Relaxed surfaces of MoTi2 (I4/mmm)

Miller indices refer to the conventional cell with roughly a = 3.2 Å, c = 9.6 Å. A slab's termination, or an adsorbate's site, needn't be the most stable one. Unless it was free, the lattice is the bulk crystal's, which may come from another functional.

A (001) slab (3 Mo and 6 Ti atoms, net moment 2.6 μB), relaxed in r2SCAN:
9
Lattice="3.2128 0 0 0 3.2128 0 0 0 27.2026" pbc="T T F"
Ti 0 0 7.401
Mo 1.606 1.606 8.772
Ti 0 0 10.259
Ti 1.606 1.606 12.142
Mo 0 0 13.601
Ti 1.606 1.606 15.06
Ti 0 0 16.943
Mo 1.606 1.606 18.431
Ti 0 0 19.802
